Relaxed structures: Pm-3m NbIr3(100) on Fm-3m Cu(100)

4 cells of NbIr3(100) on 9 of Cu(100), with [001] along [011]; the film is strained by −2.6% and −2.6% in the plane and +2.0% along its normal. The learned potential PET-MAD placed the film on the substrate, for up to three pairs of terminations. DFT then relaxed up to 6 Å on each side of the interface, with the rest of the substrate held and the rest of the film rigid, and the same atoms of each slab alone.

The interface (63 Cu, 36 Ir and 12 Nb atoms), relaxed in r2SCAN+rVV10:
111
Lattice="7.5718 0 0 0 7.5718 0 0 0 35.84" pbc="T T F"
Cu 0 2.523 6.633
Cu 2.524 2.523 6.633
Cu 5.048 2.523 6.633
Cu 0 5.047 6.633
Cu 2.524 5.047 6.633
Cu 5.048 5.047 6.633
Cu 0 7.57 6.633
Cu 2.524 7.57 6.633
Cu 5.048 7.57 6.633
Cu 1.261 1.261 8.351
Cu 3.785 1.261 8.351
Cu 6.309 1.261 8.351
Cu 1.261 3.784 8.351
Cu 3.785 3.784 8.351
Cu 6.309 3.784 8.351
Cu 1.261 6.308 8.351
Cu 3.785 6.308 8.351
Cu 6.309 6.308 8.351
Cu 0.001 0.001 10.128
Cu 2.525 0.001 10.128
Cu 5.048 0.001 10.128
Cu 0.001 2.525 10.128
Cu 2.525 2.525 10.128
Cu 5.048 2.525 10.128
Cu 0.001 5.049 10.128
Cu 2.525 5.049 10.128
Cu 5.048 5.049 10.128
Cu 1.262 1.262 11.882
Cu 3.786 1.262 11.882
Cu 6.31 1.262 11.882
Cu 1.262 3.786 11.882
Cu 3.786 3.786 11.882
Cu 6.31 3.786 11.882
Cu 1.262 6.31 11.882
Cu 3.786 6.31 11.882
Cu 6.31 6.31 11.882
Cu 2.539 0 13.647
Cu 5.033 0 13.647
Cu -0.001 2.538 13.648
Cu -0.001 5.032 13.647
Cu 0 -0.001 13.653
Cu 2.532 2.532 13.66
Cu 5.039 2.532 13.661
Cu 2.533 5.039 13.66
Cu 5.039 5.039 13.66
Cu 1.295 1.296 15.366
Cu 6.276 1.294 15.367
Cu 3.785 3.786 15.396
Cu 1.297 6.274 15.364
Cu 6.274 6.275 15.366
Cu 3.786 1.215 15.485
Cu 1.213 3.785 15.484
Cu 6.358 3.784 15.484
Cu 3.786 6.359 15.483
Cu 0.002 7.566 16.873
Cu 2.543 2.546 17.169
Cu 5.027 2.546 17.169
Cu 2.544 5.029 17.167
Cu 5.026 5.028 17.167
Cu 2.34 0.001 17.334
Cu 5.233 0.001 17.339
Cu 7.57 2.333 17.337
Cu 7.57 5.225 17.335
Nb 3.78 3.78 19.367
Nb 7.564 7.566 19.403
Ir 1.861 1.862 19.457
Ir 5.696 1.862 19.458
Nb 7.564 3.78 19.471
Ir 1.861 5.697 19.457
Ir 5.697 5.697 19.459
Nb 3.779 7.565 19.472
Ir 3.779 1.892 21.367
Ir 7.565 1.881 21.421
Ir 1.891 3.78 21.366
Ir 5.667 3.78 21.368
Ir 3.779 5.667 21.367
Ir 7.565 5.678 21.422
Ir 1.88 7.565 21.421
Ir 5.678 7.565 21.421
Ir 1.889 1.89 23.397
Ir 5.669 1.89 23.397
Nb 3.779 3.779 23.422
Nb 7.565 3.78 23.402
Ir 1.889 5.669 23.397
Ir 5.669 5.669 23.397
Nb 3.779 7.565 23.402
Nb 7.565 7.565 23.423
Ir 3.779 1.886 25.368
Ir 7.564 1.886 25.368
Ir 1.886 3.78 25.367
Ir 5.671 3.78 25.367
Ir 3.779 5.672 25.368
Ir 7.564 5.672 25.368
Ir 1.886 7.566 25.367
Ir 5.671 7.566 25.367
Ir 1.886 1.886 27.366
Ir 5.672 1.886 27.366
Nb 3.78 3.78 27.41
Nb 7.565 3.78 27.41
Ir 1.886 5.672 27.366
Ir 5.672 5.672 27.366
Nb 3.78 7.566 27.41
Nb 7.565 7.566 27.41
Ir 3.782 1.887 29.25
Ir 7.568 1.887 29.25
Ir 3.782 5.673 29.25
Ir 7.568 5.673 29.25
Ir 1.889 3.779 29.25
Ir 5.675 3.779 29.25
Ir 1.889 7.565 29.25
Ir 5.675 7.565 29.25

The strained slab of Pm-3m NbIr3(100) alone (36 Ir and 12 Nb atoms), relaxed in r2SCAN+rVV10:
48
Lattice="7.5718 0 0 0 7.5718 0 0 0 23.04" pbc="T T F"
Nb 3.776 3.779 6.553
Nb 7.562 3.779 6.553
Nb 3.776 7.565 6.553
Nb 7.562 7.565 6.553
Ir 1.883 1.886 6.68
Ir 5.669 1.886 6.68
Ir 1.883 5.672 6.68
Ir 5.669 5.672 6.68
Ir 3.776 1.886 8.577
Ir 7.562 1.886 8.577
Ir 1.883 3.779 8.577
Ir 5.669 3.779 8.577
Ir 3.776 5.672 8.577
Ir 7.562 5.672 8.577
Ir 1.883 7.565 8.577
Ir 5.669 7.565 8.577
Ir 1.883 1.886 10.585
Ir 5.669 1.886 10.585
Nb 3.776 3.779 10.566
Nb 7.562 3.779 10.566
Ir 1.883 5.672 10.585
Ir 5.669 5.672 10.585
Nb 3.776 7.565 10.566
Nb 7.562 7.565 10.566
Ir 3.776 1.885 12.545
Ir 7.562 1.885 12.545
Ir 1.883 3.779 12.544
Ir 5.669 3.779 12.544
Ir 3.776 5.671 12.545
Ir 7.562 5.671 12.545
Ir 1.883 7.565 12.544
Ir 5.669 7.565 12.544
Ir 1.883 1.886 14.543
Ir 5.669 1.886 14.543
Ir 1.883 5.672 14.543
Ir 5.669 5.672 14.543
Nb 3.777 3.78 14.587
Nb 7.563 3.78 14.587
Nb 3.777 7.565 14.587
Nb 7.563 7.565 14.587
Ir 3.779 1.887 16.426
Ir 7.565 1.887 16.426
Ir 1.886 3.778 16.427
Ir 5.672 3.778 16.427
Ir 3.779 5.673 16.426
Ir 7.565 5.673 16.426
Ir 1.886 7.564 16.427
Ir 5.672 7.564 16.427

The interface (63 Cu, 36 Ir and 12 Nb atoms), relaxed in r2SCAN+rVV10:
111
Lattice="7.5718 0 0 0 7.5718 0 0 0 35.84" pbc="T T F"
Cu 0 2.523 6.654
Cu 2.524 2.523 6.654
Cu 5.048 2.523 6.654
Cu 0 5.047 6.654
Cu 2.524 5.047 6.654
Cu 5.048 5.047 6.654
Cu 0 7.57 6.654
Cu 2.524 7.57 6.654
Cu 5.048 7.57 6.654
Cu 1.261 1.261 8.373
Cu 3.785 1.261 8.373
Cu 6.309 1.261 8.373
Cu 1.261 3.784 8.373
Cu 3.785 3.784 8.373
Cu 6.309 3.784 8.373
Cu 1.261 6.308 8.373
Cu 3.785 6.308 8.373
Cu 6.309 6.308 8.373
Cu 0.001 0.001 10.15
Cu 2.525 0.001 10.15
Cu 5.048 0.001 10.15
Cu 0.001 2.525 10.15
Cu 2.525 2.525 10.15
Cu 5.048 2.525 10.15
Cu 0.001 5.049 10.15
Cu 2.525 5.049 10.15
Cu 5.048 5.049 10.15
Cu 1.262 1.262 11.904
Cu 3.786 1.262 11.904
Cu 6.31 1.262 11.904
Cu 1.262 3.786 11.904
Cu 3.786 3.786 11.904
Cu 6.31 3.786 11.904
Cu 1.262 6.31 11.904
Cu 3.786 6.31 11.904
Cu 6.31 6.31 11.904
Cu 2.522 0 13.671
Cu 0.003 2.533 13.685
Cu 2.523 2.524 13.672
Cu 5.05 2.53 13.678
Cu 0 5.049 13.692
Cu 2.524 5.049 13.692
Cu 5.06 5.049 13.688
Cu 0.003 7.564 13.686
Cu 5.05 7.568 13.679
Cu 6.303 1.267 15.384
Cu 3.812 3.763 15.423
Cu 3.808 6.335 15.427
Cu 1.295 1.262 15.455
Cu 3.753 1.262 15.459
Cu 1.249 3.776 15.453
Cu 6.322 3.824 15.501
Cu 1.25 6.322 15.456
Cu 6.32 6.278 15.499
Cu 2.574 5.041 17.05
Cu 5.067 0.042 17.165
Cu 7.538 0.06 17.155
Cu 5.068 2.492 17.165
Cu 7.545 2.475 17.159
Cu 2.523 2.583 17.292
Cu 4.969 5.054 17.305
Cu 2.516 7.506 17.308
Cu 0.142 5.058 17.426
Ir 6.191 1.283 19.27
Ir 2.376 1.282 19.427
Ir 0.51 3.212 19.423
Ir 4.255 3.228 19.378
Ir 0.51 6.929 19.425
Ir 4.256 6.914 19.385
Ir 2.361 5.073 19.455
Ir 6.187 5.071 19.458
Nb 6.169 3.163 21.234
Nb 6.169 6.978 21.238
Ir 0.492 1.285 21.332
Ir 4.281 1.285 21.3
Nb 2.387 3.188 21.292
Nb 2.387 6.953 21.297
Ir 0.494 5.071 21.402
Ir 4.274 5.071 21.376
Ir 2.386 1.285 23.335
Ir 6.169 1.285 23.327
Ir 0.489 3.173 23.341
Ir 4.281 3.172 23.335
Ir 6.168 5.07 23.339
Ir 0.489 6.968 23.342
Ir 4.281 6.97 23.336
Ir 2.387 5.071 23.354
Ir 0.491 1.285 25.315
Ir 4.276 1.285 25.315
Nb 2.386 3.178 25.276
Nb 6.172 3.178 25.276
Ir 0.491 5.071 25.315
Ir 4.276 5.071 25.315
Nb 2.386 6.964 25.276
Nb 6.172 6.964 25.276
Ir 2.386 1.282 27.299
Ir 6.172 1.282 27.299
Ir 0.493 3.177 27.298
Ir 4.279 3.177 27.298
Ir 2.386 5.068 27.299
Ir 6.172 5.068 27.299
Ir 0.493 6.963 27.298
Ir 4.279 6.963 27.298
Ir 0.495 1.281 29.216
Ir 4.28 1.281 29.216
Ir 0.495 5.067 29.216
Ir 4.28 5.067 29.216
Nb 2.39 3.177 29.277
Nb 6.176 3.177 29.277
Nb 2.39 6.963 29.277
Nb 6.176 6.963 29.277

The strained slab of Pm-3m NbIr3(100) alone (36 Ir and 12 Nb atoms), relaxed in r2SCAN+rVV10:
48
Lattice="7.5718 0 0 0 7.5718 0 0 0 23.04" pbc="T T F"
Ir 2.399 1.291 6.567
Ir 6.185 1.291 6.567
Ir 0.506 3.184 6.567
Ir 4.292 3.184 6.567
Ir 2.399 5.077 6.567
Ir 6.185 5.077 6.567
Ir 0.506 6.97 6.567
Ir 4.292 6.97 6.567
Nb 2.399 3.184 8.412
Nb 6.185 3.184 8.412
Nb 2.399 6.97 8.412
Nb 6.185 6.97 8.411
Ir 0.506 1.291 8.515
Ir 4.292 1.291 8.515
Ir 0.506 5.077 8.515
Ir 4.292 5.077 8.515
Ir 2.399 1.291 10.48
Ir 6.185 1.291 10.48
Ir 0.506 3.184 10.48
Ir 4.292 3.184 10.48
Ir 2.399 5.077 10.48
Ir 6.185 5.077 10.48
Ir 0.506 6.97 10.48
Ir 4.292 6.97 10.48
Nb 2.4 3.185 12.428
Nb 6.186 3.185 12.428
Nb 2.4 6.97 12.428
Nb 6.186 6.97 12.428
Ir 0.505 1.291 12.468
Ir 4.291 1.291 12.468
Ir 0.505 5.077 12.468
Ir 4.291 5.077 12.468
Ir 2.4 1.288 14.451
Ir 6.186 1.288 14.451
Ir 0.507 3.183 14.451
Ir 4.293 3.183 14.451
Ir 2.4 5.074 14.451
Ir 6.186 5.074 14.451
Ir 0.507 6.969 14.451
Ir 4.293 6.969 14.451
Ir 0.509 1.287 16.369
Ir 4.295 1.287 16.369
Nb 2.404 3.183 16.43
Nb 6.19 3.183 16.43
Ir 0.509 5.073 16.369
Ir 4.295 5.073 16.369
Nb 2.404 6.969 16.43
Nb 6.19 6.969 16.43
